Relaxed structures from a DFT study of interstitial H in amorphous Ga-Zn oxide (Ga:Zn = 2:1)

They can include metastable forms and reference structures, such as a clean host or a free molecule. Learned potentials proposed many of the starting structures, and made any amorphous part.

A periodic cell (Ga48HO96Zn24, charge +1), relaxed in r2SCAN:
169
Lattice="12.7739 0 0 0 12.7739 0 0 0 12.7739" pbc="T T T"
Ga 8.98 1.686 0.099
Ga 0.908 4.548 0.069
O 7.125 4.943 0.321
Ga 4.556 11.764 0.298
O 2.752 11.576 0.406
Ga 3.631 5.573 0.523
Ga 9.187 11.498 0.473
Ga 4.23 8.567 0.674
Zn 3.516 2.878 0.98
O 10.864 7.899 0.974
Ga 1.922 10.015 1.015
O 0.054 10.045 1.061
O 9.846 0.278 1.243
O 12.705 0.902 1.241
Ga 7.153 8.958 1.155
O 7.749 10.679 1.222
Ga 11.581 6.23 1.251
Zn 1.715 0.187 1.378
O 2.255 4.508 1.423
H 6.585 11.523 1.385
O 7.862 2.443 1.461
O 3.342 1.123 1.563
Ga 6.492 3.809 1.709
Zn 8.403 5.865 1.69
O 5.758 12.07 1.724
O 12.631 3.923 1.759
O 10.162 5.142 1.856
O 8.272 7.768 2.012
O 5.619 8.482 2.052
O 3.046 8.994 2.234
Ga 11.273 0.714 2.349
O 4.248 5.991 2.324
O 10.351 10.214 2.414
O 5.003 3.106 2.47
Ga 9.87 8.47 2.469
O 0 6.51 2.611
O 1.302 11.49 2.719
Ga 11.108 3.852 2.812
Ga 12.277 10.658 2.786
O 7.029 5.176 2.925
Ga 1.102 4.623 3.03
Ga 8.496 1.788 3.11
O 10.347 2.186 3.055
Zn 4.199 1.416 3.249
Zn 2.999 7.268 3.191
Zn 6.025 6.943 3.335
O 8.122 0.001 3.501
Ga 6.386 12.07 3.504
Zn 4.029 4.495 3.599
Zn 4.581 9.515 3.613
O 11.462 12.181 3.586
O 2.342 3.377 3.812
Zn 9.565 11.466 3.783
O 10.304 7.455 3.986
O 12.689 9.263 4.024
O 1.973 5.957 4.125
Ga 12.177 7.421 4.084
O 6.21 10.416 4.15
O 12.089 4.277 4.321
Ga 2.097 11.934 4.285
O 5.425 0.517 4.492
O 7.652 2.608 4.478
O 4.472 7.656 4.569
O 2.761 0.829 4.724
Zn 7.153 4.448 4.74
O 3.426 10.733 4.72
O 7.342 7.594 4.785
O 5.179 4.587 5.228
Ga 1.928 2.504 5.342
Ga 8.964 6.943 5.27
Zn 7.396 9.469 5.263
O 9.114 10.395 5.3
Zn 7.061 1.147 5.557
O 8.762 5.135 5.637
O 0.78 11.629 5.569
O 0.229 1.837 5.782
Ga 1.318 5.916 5.826
O 12.645 7.081 5.832
Ga 0.265 9.835 5.76
Ga 11.995 3.501 6.013
Zn 4.175 0.551 6.198
Ga 4.355 7.173 6.307
O 10.274 2.677 6.391
O 1.069 4.2 6.391
Ga 12.688 0.183 6.497
Ga 3.309 10.332 6.493
Ga 4.933 3.392 6.571
O 8.219 0.112 6.676
O 3.241 2.636 6.707
O 1.764 9.317 6.659
Ga 10.192 10.845 6.698
O 10.903 12.57 6.651
O 9.508 7.769 6.835
O 11.611 9.719 6.826
O 5.697 1.667 6.926
O 2.662 6.607 6.912
Ga 9.641 1.136 7.214
Ga 9.421 4.259 7.153
O 4.191 8.892 7.209
O 11.291 4.747 7.382
Zn 11.426 7.761 7.38
O 6.907 9.675 7.376
O 3.41 11.946 7.379
O 5.674 6.878 7.659
O 5.975 3.961 7.947
Zn 2.207 3.654 8.049
Ga 1.982 8.038 8.003
Ga 8.485 8.774 7.962
Zn 7.528 11.608 7.992
O 8.429 2.605 8.241
Ga 5.651 8.659 8.339
O 9.226 10.462 8.285
O 0.483 12.704 8.263
O 8.471 5.299 8.461
Ga 6.62 5.544 8.533
Ga 6.584 2.099 8.578
O 0.229 8.143 8.618
O 0.592 2.907 8.784
Ga 2.203 12.109 8.817
Ga 12.182 4.265 8.952
O 10.275 0.937 9.056
O 6.895 0.263 9.165
O 10.683 7.214 9.334
O 7.793 7.814 9.36
Ga 11.823 0.002 9.526
O 3.196 4.513 9.459
O 2.026 10.425 9.517
O 2.743 7.541 9.597
Zn 0.166 9.899 9.705
Ga 9.513 2.461 9.778
O 0.41 5.634 9.755
Ga 9.093 6.509 9.755
O 11.439 11.038 9.765
O 2.694 0.761 9.852
O 10.782 3.745 10.014
O 5.096 9.185 9.971
O 5.586 2.407 10.109
Ga 2.264 5.88 10.228
Ga 12.31 7.209 10.152
Zn 1.246 1.957 10.311
Zn 9.642 10.594 10.307
Zn 4.416 0.991 10.445
O 6.366 5.298 10.426
Zn 4.659 4.009 10.613
Zn 3.134 9.184 10.636
O 7.609 10.735 10.575
Ga 7.043 12.491 10.908
O 12.543 0.764 10.997
O 8.34 2.679 11.224
Ga 6.389 9.522 11.212
O 9.106 5.579 11.348
O 12.49 8.632 11.264
Ga 7.693 4.38 11.417
O 5.351 12.636 11.656
Zn 10.666 4.431 11.856
O 8.444 0.093 12.022
O 0.889 2.924 12
O 2.146 5.732 12.027
Zn 6.293 6.559 12.024
O 7.224 8.225 12.205
O 10.166 10.354 12.203
O 12.126 5.584 12.396
Ga 12.261 1.807 12.48
O 4.544 6.998 12.522
O 2.643 8.941 12.456
O 4.463 4.039 12.551
O 5.227 10.032 12.643
O 10.607 2.609 12.663
Ga 11.575 9.268 12.702

A periodic cell (Ga48HO96Zn24, charge +1), relaxed in HSE06:
169
Lattice="12.7739 0 0 0 12.7739 0 0 0 12.7739" pbc="T T T"
Ga 8.979 1.683 0.092
Ga 0.904 4.54 0.084
O 7.127 4.929 0.313
Ga 4.564 11.74 0.293
O 2.767 11.562 0.428
Ga 3.625 5.56 0.519
Ga 9.179 11.5 0.459
Ga 4.238 8.556 0.674
Zn 3.52 2.876 0.975
O 10.874 7.893 0.974
Ga 1.933 10 1.01
Ga 7.16 8.946 1.145
O 0.07 10.037 1.071
O 9.839 0.273 1.236
O 12.699 0.891 1.229
O 7.755 10.664 1.204
Ga 11.583 6.224 1.266
Zn 1.714 0.174 1.386
O 2.255 4.5 1.426
H 6.586 11.511 1.38
O 7.868 2.433 1.457
O 3.327 1.13 1.572
Ga 6.509 3.8 1.706
Zn 8.41 5.856 1.688
O 5.766 12.051 1.715
O 12.64 3.92 1.783
O 10.17 5.14 1.879
O 8.287 7.762 1.993
O 5.629 8.474 2.044
O 3.057 8.986 2.227
Ga 11.27 0.706 2.333
O 4.244 5.98 2.318
O 5.017 3.097 2.448
O 10.37 10.195 2.426
Ga 9.878 8.461 2.463
O 12.765 6.516 2.621
O 1.301 11.497 2.737
Ga 11.117 3.848 2.826
Ga 12.288 10.653 2.793
O 7.035 5.169 2.914
O 10.354 2.18 3.037
Ga 1.115 4.613 3.036
Ga 8.509 1.771 3.097
Zn 4.198 1.418 3.247
Zn 3.009 7.253 3.191
Zn 6.032 6.948 3.335
Ga 6.387 12.068 3.495
O 8.121 12.765 3.488
Zn 4.052 4.479 3.587
Zn 4.57 9.513 3.62
O 11.461 12.178 3.568
O 2.352 3.382 3.829
Zn 9.572 11.456 3.776
O 10.309 7.463 3.988
O 12.703 9.267 4.036
O 1.956 5.959 4.122
Ga 12.179 7.431 4.087
O 6.196 10.422 4.146
O 12.089 4.264 4.333
Ga 2.094 11.94 4.299
O 5.43 0.513 4.482
O 7.683 2.593 4.468
O 4.47 7.65 4.573
O 2.762 0.831 4.736
Zn 7.176 4.429 4.724
O 3.411 10.733 4.738
O 7.355 7.606 4.771
O 5.207 4.54 5.207
Ga 8.967 6.95 5.263
Zn 7.391 9.481 5.257
O 9.105 10.416 5.309
Ga 1.933 2.509 5.353
Zn 7.06 1.15 5.549
O 8.77 5.146 5.633
O 0.775 11.639 5.578
O 0.238 1.846 5.804
Ga 1.313 5.917 5.819
O 12.646 7.084 5.83
Ga 0.271 9.847 5.765
Ga 12.002 3.504 6.024
Zn 4.174 0.554 6.201
Ga 4.339 7.208 6.317
O 10.278 2.69 6.415
O 1.073 4.209 6.396
Ga 12.685 0.191 6.506
Ga 3.304 10.342 6.51
Ga 4.94 3.386 6.568
O 8.22 0.128 6.683
O 3.245 2.65 6.711
O 1.76 9.337 6.688
Ga 10.188 10.857 6.699
O 10.902 12.579 6.659
O 9.499 7.777 6.826
O 11.602 9.729 6.802
O 5.699 1.666 6.923
O 2.648 6.633 6.901
Ga 9.435 4.28 7.146
Ga 9.64 1.147 7.222
O 4.21 8.914 7.202
O 11.3 4.75 7.387
Zn 11.416 7.78 7.364
O 6.913 9.674 7.376
O 3.404 11.953 7.39
O 5.661 6.879 7.655
O 5.963 3.961 7.949
Ga 1.948 8.033 8.005
Ga 8.487 8.779 7.957
Zn 7.532 11.613 7.985
Zn 2.211 3.668 8.053
O 8.417 2.6 8.253
Ga 5.664 8.656 8.336
O 9.227 10.462 8.283
O 0.479 12.716 8.267
O 8.464 5.302 8.446
Ga 6.613 5.541 8.521
Ga 6.582 2.09 8.577
O 0.205 8.164 8.616
O 0.602 2.934 8.804
Ga 2.197 12.123 8.825
Ga 12.181 4.276 8.961
O 10.277 0.95 9.057
O 6.88 0.25 9.171
O 10.657 7.235 9.334
O 7.784 7.811 9.34
Ga 11.819 0.012 9.524
O 3.183 4.545 9.464
O 2.02 10.451 9.541
O 2.708 7.55 9.596
Ga 9.079 6.507 9.745
Zn 0.168 9.914 9.733
Ga 9.508 2.468 9.775
O 0.388 5.659 9.764
O 11.437 11.053 9.765
O 2.695 0.764 9.861
O 10.776 3.749 10.003
O 5.106 9.176 9.965
O 5.571 2.401 10.092
Ga 12.286 7.233 10.135
Ga 2.241 5.892 10.244
Zn 1.243 1.958 10.319
Zn 9.651 10.588 10.313
Zn 4.424 0.972 10.447
O 6.373 5.293 10.416
Zn 4.655 4.011 10.593
Zn 3.138 9.189 10.627
O 7.614 10.726 10.59
Ga 7.042 12.477 10.907
O 12.538 0.768 10.992
O 8.342 2.682 11.222
Ga 6.391 9.51 11.209
O 9.101 5.572 11.33
O 12.474 8.634 11.267
Ga 7.692 4.377 11.41
O 5.354 12.616 11.656
Zn 10.666 4.427 11.847
O 8.439 0.094 12.017
O 0.881 2.921 12.011
O 2.132 5.729 12.038
Zn 6.28 6.544 12.022
O 7.214 8.211 12.199
O 10.181 10.361 12.213
O 12.121 5.56 12.424
Ga 12.258 1.8 12.476
O 4.445 4.037 12.531
O 4.538 6.986 12.53
O 2.659 8.941 12.453
O 10.604 2.596 12.647
O 5.232 10.017 12.638
Ga 11.58 9.27 12.717

A periodic cell (Ga48HO96Zn24, charge -1), relaxed in r2SCAN:
169
Lattice="12.7739 0 0 0 12.7739 0 0 0 12.7739" pbc="T T T"
O 5.279 9.982 0.039
Ga 0.852 4.496 0.123
Ga 4.63 11.735 0.332
O 7.054 4.989 0.366
O 2.783 11.605 0.418
Ga 3.58 5.556 0.593
Ga 4.187 8.53 0.741
O 10.821 7.854 1.028
Ga 9.335 11.077 1.02
O 9.676 0.123 1.071
O 12.599 0.734 1.079
Zn 3.399 2.919 1.111
O 0.053 9.968 1.088
Ga 1.946 10.055 1.066
Zn 1.641 0.157 1.319
Ga 11.476 6.149 1.259
Ga 7.042 8.965 1.258
O 7.83 2.46 1.435
O 2.163 4.58 1.508
O 7.65 10.666 1.529
Ga 6.454 3.773 1.721
Zn 8.332 5.856 1.668
O 2.975 1.318 1.846
O 12.594 3.839 1.807
O 10.075 5.079 1.916
O 5.338 12.382 1.887
Ga 11.138 0.664 2.134
O 8.213 7.739 2.064
O 5.556 8.356 2.136
O 3.015 8.948 2.276
O 4.214 5.923 2.418
Ga 9.822 8.378 2.546
O 10.261 10.162 2.466
O 5.003 3.051 2.554
O 12.664 6.437 2.612
O 1.336 11.412 2.698
Ga 11.063 3.762 2.819
Ga 12.324 10.629 2.789
Zn 4.479 1.095 3.003
Ga 8.441 1.723 3.015
O 10.299 2.087 2.992
O 7.013 5.126 2.997
Ga 0.989 4.67 3.109
Ga 6.531 11.839 3.168
Zn 3.016 7.233 3.308
O 11.437 12.166 3.416
Zn 6.019 6.888 3.453
O 8.183 12.716 3.472
Zn 3.981 4.406 3.65
Zn 4.587 9.452 3.667
O 2.242 3.499 3.939
O 12.591 9.22 4.036
Zn 9.653 11.532 4.013
Ga 12.174 7.342 4.125
O 10.282 7.427 4.071
O 6.266 10.306 4.079
O 1.758 6.107 4.196
O 11.999 4.261 4.342
Ga 2.141 11.901 4.262
O 7.632 2.522 4.431
O 5.544 0.283 4.455
Zn 7.677 4.371 4.61
O 4.474 7.616 4.694
O 3.444 10.678 4.723
O 2.77 0.764 4.792
O 7.349 7.546 4.884
Ga 1.949 2.41 5.343
Zn 7.359 9.446 5.34
Ga 8.982 6.983 5.426
O 9.115 10.33 5.361
O 0.731 11.577 5.447
Zn 7.042 1.001 5.478
O 4.783 4.861 5.484
O 0.216 1.824 5.791
O 8.861 5.165 5.812
Ga 0.224 9.801 5.763
Ga 1.256 5.925 5.942
O 12.537 7.048 5.905
Ga 11.957 3.487 6.046
Zn 4.297 0.411 6.065
O 10.181 2.686 6.221
Ga 4.418 6.613 6.237
Ga 12.684 0.132 6.414
O 10.884 12.494 6.375
O 0.962 4.221 6.482
Ga 3.291 10.247 6.484
Ga 4.877 3.403 6.63
O 1.731 9.244 6.577
O 8.223 0.106 6.691
O 3.197 2.655 6.739
Ga 10.167 10.804 6.782
O 5.695 1.69 6.859
O 11.632 9.738 6.924
O 2.671 6.516 6.981
O 9.488 7.865 6.957
Ga 9.712 1.114 7.056
Ga 9.395 4.128 7.334
O 3.458 11.886 7.325
O 6.843 9.642 7.448
O 11.241 4.552 7.548
Zn 11.44 7.782 7.46
O 3.984 8.869 7.457
O 5.644 6.83 7.715
O 6.082 3.957 7.882
Ga 2.17 8.063 8.021
Zn 2.165 3.666 8.063
Ga 8.449 8.849 8.115
Zn 7.521 11.675 8.072
O 0.54 12.576 8.14
O 8.487 2.518 8.314
Ga 5.544 8.621 8.366
O 9.173 10.558 8.354
Ga 6.607 2.105 8.543
O 8.467 5.274 8.571
Ga 6.623 5.531 8.608
O 0.341 8.105 8.635
O 10.634 1.058 8.689
Ga 2.257 12.046 8.756
O 0.654 2.817 8.871
Ga 12.154 4.074 9.1
O 6.768 0.263 9.215
O 10.75 7.131 9.326
Ga 11.935 12.767 9.422
O 3.211 4.468 9.497
O 7.835 7.808 9.474
O 2.038 10.375 9.497
O 2.767 7.485 9.688
Zn 0.154 9.861 9.684
O 2.756 0.681 9.799
O 0.403 5.525 9.801
Ga 9.139 6.513 9.809
O 11.463 11.061 9.799
Ga 9.531 2.057 9.891
O 5.525 2.405 10.033
O 10.775 3.468 10.146
Ga 12.384 7.152 10.123
O 5.162 9.169 10.065
Zn 4.542 0.817 10.291
Ga 2.26 5.82 10.264
Zn 1.384 1.894 10.377
O 6.316 5.308 10.483
Zn 9.7 11.124 10.59
Zn 4.626 3.936 10.715
Zn 3.154 9.168 10.663
O 9.192 0.44 10.925
O 12.624 0.715 10.925
O 7.693 10.888 10.869
Ga 7.186 12.682 11.035
O 8.272 2.758 11.254
O 12.494 8.567 11.266
Ga 6.431 9.633 11.303
O 9.129 5.602 11.418
Ga 7.685 4.432 11.468
O 5.33 12.438 11.556
Zn 10.583 4.287 11.895
O 0.867 2.877 12.033
Zn 6.252 6.639 12.005
O 2.111 5.666 12.064
O 7.211 8.269 12.288
Ga 12.196 1.748 12.368
O 12.049 5.479 12.435
O 10.191 10.321 12.367
O 2.651 8.976 12.489
H 7.375 0.59 12.564
O 4.499 6.964 12.59
Ga 8.863 1.518 12.676
O 4.41 3.996 12.655
Ga 11.592 9.173 12.711
O 10.546 2.48 12.759

A periodic cell (Ga48HO96Zn24, charge -1), relaxed in HSE06:
169
Lattice="12.7739 0 0 0 12.7739 0 0 0 12.7739" pbc="T T T"
O 5.28 9.982 0.033
Ga 0.852 4.49 0.129
Ga 4.638 11.731 0.335
O 7.058 4.976 0.36
O 2.795 11.594 0.437
Ga 3.577 5.548 0.587
Ga 4.197 8.529 0.74
O 10.842 7.847 1.037
Ga 9.341 11.072 1.02
O 9.681 0.116 1.068
O 12.603 0.733 1.081
Zn 3.394 2.925 1.111
O 0.067 9.963 1.095
Ga 1.958 10.045 1.065
Ga 7.05 8.953 1.249
Zn 1.649 0.151 1.334
Ga 11.485 6.139 1.278
O 7.832 2.449 1.432
O 2.163 4.575 1.507
O 7.664 10.644 1.518
Ga 6.471 3.768 1.723
Zn 8.34 5.845 1.662
O 2.991 1.312 1.833
O 12.6 3.844 1.821
O 10.084 5.076 1.936
O 5.355 12.377 1.883
O 8.227 7.73 2.039
Ga 11.141 0.654 2.128
O 5.565 8.354 2.129
O 3.026 8.945 2.273
O 4.209 5.916 2.409
O 5.013 3.057 2.542
Ga 9.825 8.373 2.536
O 10.264 10.151 2.46
O 12.662 6.434 2.632
O 1.339 11.413 2.713
Ga 11.072 3.754 2.827
Ga 12.336 10.626 2.791
Zn 4.506 1.101 2.974
Ga 8.453 1.708 3.001
O 10.306 2.081 2.976
O 7.023 5.119 2.992
Ga 0.995 4.662 3.115
Ga 6.523 11.845 3.183
Zn 3.025 7.223 3.304
Zn 6.026 6.893 3.449
O 11.433 12.154 3.402
O 8.182 12.707 3.455
Zn 3.981 4.404 3.647
Zn 4.58 9.45 3.674
O 2.242 3.492 3.945
O 12.594 9.224 4.041
Zn 9.648 11.518 3.995
O 10.28 7.437 4.068
Ga 12.165 7.353 4.127
O 6.255 10.311 4.078
O 1.769 6.093 4.193
O 12.001 4.245 4.348
Ga 2.138 11.899 4.277
O 7.655 2.517 4.414
O 5.544 0.29 4.454
Zn 7.702 4.362 4.596
O 4.478 7.608 4.695
O 3.435 10.678 4.741
O 2.759 0.759 4.806
O 7.361 7.55 4.871
Ga 1.95 2.405 5.346
Zn 7.354 9.449 5.336
Ga 8.984 6.984 5.423
O 9.106 10.345 5.363
Zn 7.037 1.023 5.476
O 4.775 4.856 5.491
O 0.724 11.582 5.454
O 0.222 1.828 5.81
O 8.868 5.169 5.808
Ga 0.224 9.808 5.765
Ga 1.255 5.925 5.932
O 12.541 7.049 5.896
Zn 4.291 0.415 6.065
Ga 11.96 3.488 6.053
O 10.184 2.689 6.235
Ga 4.414 6.605 6.233
Ga 12.682 0.136 6.423
O 10.886 12.497 6.391
O 0.956 4.231 6.488
Ga 3.283 10.255 6.501
Ga 4.869 3.408 6.642
O 1.723 9.26 6.593
O 8.221 0.128 6.692
O 3.192 2.667 6.739
Ga 10.162 10.808 6.778
O 5.69 1.701 6.857
O 9.48 7.872 6.948
O 11.62 9.739 6.904
O 2.666 6.53 6.966
Ga 9.715 1.118 7.06
Ga 9.398 4.134 7.333
O 3.452 11.891 7.335
O 6.837 9.633 7.444
Zn 11.435 7.792 7.45
O 3.974 8.877 7.467
O 11.241 4.546 7.552
O 5.635 6.83 7.713
O 6.073 3.962 7.886
Ga 2.163 8.061 8.017
Zn 2.157 3.673 8.063
Ga 8.442 8.851 8.106
Zn 7.529 11.689 8.068
O 0.537 12.586 8.147
O 8.48 2.529 8.321
O 9.164 10.556 8.339
Ga 5.538 8.622 8.36
Ga 6.605 2.106 8.543
O 8.462 5.282 8.556
Ga 6.621 5.533 8.603
O 0.334 8.118 8.63
O 10.62 1.056 8.696
Ga 2.252 12.056 8.765
O 0.653 2.834 8.886
Ga 12.149 4.082 9.106
O 6.77 0.267 9.22
O 10.742 7.134 9.319
Ga 11.927 12.772 9.422
O 3.198 4.487 9.497
O 7.839 7.806 9.461
O 2.031 10.395 9.516
O 2.741 7.487 9.686
Zn 0.155 9.87 9.701
O 2.755 0.679 9.814
O 0.387 5.538 9.811
Ga 9.135 6.512 9.798
O 11.457 11.069 9.796
Ga 9.524 2.062 9.891
O 5.511 2.404 10.017
O 10.771 3.467 10.14
Ga 12.375 7.169 10.104
O 5.17 9.166 10.06
Zn 4.544 0.813 10.3
Ga 2.243 5.825 10.273
Zn 1.373 1.889 10.38
O 6.325 5.305 10.476
Zn 9.705 11.126 10.609
Zn 4.621 3.939 10.699
Zn 3.153 9.168 10.656
O 9.19 0.445 10.927
O 12.614 0.718 10.924
O 7.69 10.888 10.872
Ga 7.188 12.68 11.036
O 8.272 2.758 11.255
O 12.484 8.565 11.266
Ga 6.431 9.633 11.301
O 9.126 5.594 11.401
Ga 7.685 4.43 11.461
O 5.336 12.447 11.568
Zn 10.586 4.284 11.888
O 0.863 2.872 12.043
Zn 6.24 6.629 12.002
O 2.102 5.664 12.069
O 7.196 8.264 12.28
Ga 12.198 1.742 12.372
O 10.205 10.314 12.377
O 12.046 5.461 12.46
O 2.664 8.978 12.489
H 7.374 0.589 12.57
O 4.394 3.997 12.637
O 4.495 6.96 12.598
Ga 8.869 1.512 12.667
O 10.547 2.469 12.747
Ga 11.602 9.167 12.722

A periodic cell (Ga48O96Zn24), relaxed in r2SCAN:
168
Lattice="12.7739 0 0 0 12.7739 0 0 0 12.7739" pbc="T T T"
O 4.609 4.021 0.048
Ga 0.866 4.499 0.118
O 7.109 5.1 0.337
O 2.797 11.627 0.386
Ga 4.651 11.773 0.363
Ga 3.599 5.589 0.612
Ga 4.177 8.578 0.719
Ga 9.336 11.128 0.929
O 10.862 7.874 1.031
Ga 1.939 10.089 1.045
O 9.664 0.18 1.053
O 12.579 0.76 1.126
O 0.044 10.025 1.061
Ga 7.069 8.999 1.241
Zn 1.632 0.17 1.306
O 7.704 2.405 1.337
Zn 3.343 2.987 1.253
Ga 11.495 6.161 1.267
O 7.647 10.715 1.397
Ga 6.248 3.849 1.526
O 2.171 4.603 1.508
Zn 8.327 5.872 1.724
O 3.019 1.285 1.767
O 12.593 3.867 1.81
O 10.08 5.11 1.922
O 5.297 12.37 1.948
O 8.223 7.777 2.053
O 5.555 8.408 2.084
Ga 11.104 0.683 2.169
O 3.011 8.992 2.267
O 4.2 5.967 2.421
O 10.247 10.214 2.407
Ga 9.835 8.421 2.509
O 4.979 3.064 2.618
O 12.684 6.447 2.629
O 1.321 11.446 2.696
Ga 11.052 3.783 2.819
Ga 12.306 10.672 2.77
O 10.225 2.135 2.936
O 6.92 5.131 2.914
Zn 4.443 1.114 3.039
Ga 8.357 1.761 2.968
Ga 0.978 4.688 3.121
Ga 6.488 11.894 3.237
Zn 2.986 7.287 3.299
Zn 5.978 6.913 3.395
O 11.407 12.19 3.449
O 8.154 12.748 3.438
Zn 4.573 9.495 3.647
Zn 3.969 4.454 3.677
O 2.234 3.493 3.911
O 10.277 7.456 4.036
O 12.575 9.26 4.015
O 6.282 10.301 4.037
Zn 9.6 11.537 3.96
Ga 12.16 7.386 4.11
O 1.812 6.085 4.198
O 11.991 4.248 4.348
Ga 2.127 11.933 4.26
O 7.631 2.555 4.421
O 5.537 0.304 4.497
Zn 7.547 4.411 4.548
O 4.466 7.658 4.668
O 3.445 10.724 4.72
O 2.78 0.798 4.76
O 7.335 7.524 4.836
Ga 1.942 2.428 5.336
Zn 7.377 9.418 5.269
O 9.107 10.358 5.348
Ga 8.973 6.955 5.362
Zn 7.046 1.057 5.484
O 4.814 4.894 5.47
O 0.729 11.618 5.472
O 8.823 5.136 5.741
Ga 0.219 9.833 5.745
O 0.221 1.837 5.811
Ga 1.263 5.939 5.934
O 12.55 7.067 5.874
Zn 4.275 0.442 6.085
Ga 11.968 3.5 6.061
Ga 4.421 6.65 6.204
O 10.211 2.668 6.357
Ga 12.686 0.158 6.467
O 0.969 4.237 6.488
O 1.723 9.254 6.545
Ga 3.264 10.284 6.478
O 10.888 12.542 6.526
Ga 4.86 3.443 6.622
O 8.215 0.104 6.66
O 3.188 2.676 6.732
O 5.676 1.735 6.837
Ga 10.167 10.832 6.767
O 9.477 7.832 6.896
O 11.617 9.746 6.893
O 2.686 6.524 6.969
Ga 9.652 1.115 7.185
Ga 9.399 4.177 7.29
O 3.406 11.925 7.326
Zn 11.445 7.793 7.412
O 3.965 8.898 7.438
O 6.817 9.652 7.38
O 11.245 4.644 7.51
O 5.649 6.86 7.678
O 6.009 3.978 7.931
Zn 7.435 11.614 7.92
Ga 2.181 8.072 7.997
Ga 8.419 8.826 8.01
Zn 2.171 3.657 8.083
O 0.499 12.614 8.215
O 8.411 2.511 8.338
Ga 5.527 8.639 8.333
O 9.148 10.523 8.321
Ga 6.539 2.105 8.532
O 8.456 5.287 8.538
Ga 6.606 5.558 8.589
O 0.361 8.121 8.601
Ga 2.238 12.069 8.786
O 10.376 0.907 8.932
O 0.624 2.829 8.858
O 6.639 0.193 9.07
Ga 12.144 4.116 9.058
O 10.772 7.196 9.266
O 7.832 7.835 9.417
O 2.039 10.387 9.499
Ga 11.86 12.734 9.488
O 3.233 4.41 9.551
Ga 9.163 6.566 9.725
O 2.768 7.474 9.671
Zn 0.171 9.86 9.667
O 0.411 5.534 9.799
O 11.435 11.004 9.801
O 2.75 0.678 9.866
Ga 9.403 2.168 9.949
O 5.135 9.173 10.029
O 5.572 2.393 10.099
O 10.741 3.513 10.079
Ga 12.404 7.174 10.081
Ga 2.283 5.806 10.246
Zn 4.504 0.87 10.404
Zn 1.339 1.895 10.367
Zn 9.643 10.733 10.436
O 6.308 5.371 10.469
Zn 3.133 9.155 10.658
O 7.664 10.815 10.73
Zn 4.701 3.96 10.771
Ga 7.124 12.588 10.822
O 12.583 0.718 10.955
O 8.765 0.565 11.23
O 12.509 8.568 11.248
O 8.306 2.938 11.313
Ga 6.407 9.591 11.267
Ga 7.743 4.612 11.437
O 9.209 5.724 11.361
O 5.498 12.667 11.725
Zn 10.634 4.367 11.82
O 0.88 2.873 12.042
O 2.187 5.587 12.043
Zn 6.231 6.677 12.035
O 7.217 8.287 12.272
O 10.172 10.284 12.305
Ga 12.212 1.763 12.407
O 12.092 5.512 12.439
O 2.619 8.98 12.482
O 4.473 7 12.574
O 10.586 2.571 12.729
Ga 11.61 9.182 12.691
O 5.237 10.031 12.724
Ga 8.903 1.71 12.759
